Relaxed crystal structures

PbTeI2 (P21/m), relaxed in r2SCAN+rVV10:
{"group": "P2_1/m", "cell": {"a": 7.896, "b": 4.604, "c": 10.68, "beta": 103.39}, "sites": [["Pb", "2e", 0.2502, 0.25, 0.0078], ["I", "2e", 0.6512, 0.25, 0.1758], ["I", "2e", 0.87, 0.25, 0.8167], ["Te", "2e", 0.4078, 0.25, 0.505]]}

PbI2 (R3m), relaxed in r2SCAN+rVV10:
{"group": "R3m", "cell": {"a": 4.469, "c": 43.68}, "sites": [["Pb", "3a", 0, 0, 0], ["Pb", "3a", 0, 0, 0.1666], ["I", "3a", 0, 0, 0.3776], ["I", "3a", 0, 0, 0.6224], ["I", "3a", 0, 0, 0.7871], ["I", "3a", 0, 0, 0.8794]]}

PbI2 (P63/mmc), relaxed in r2SCAN+rVV10:
{"group": "P6_3/mmc", "cell": {"a": 4.399, "c": 14.876}, "sites": [["Pb", "2b", 0, 0, 0.25], ["I", "4f", "1/3", "2/3", 0.1127]]}

Pb2I3Br (R3m), relaxed in r2SCAN+rVV10:
{"group": "R3m", "cell": {"a": 4.435, "c": 42.429}, "sites": [["Pb", "3a", 0, 0, 0], ["Pb", "3a", 0, 0, 0.1603], ["Br", "3a", 0, 0, 0.3721], ["I", "3a", 0, 0, 0.6206], ["I", "3a", 0, 0, 0.7793], ["I", "3a", 0, 0, 0.8749]]}
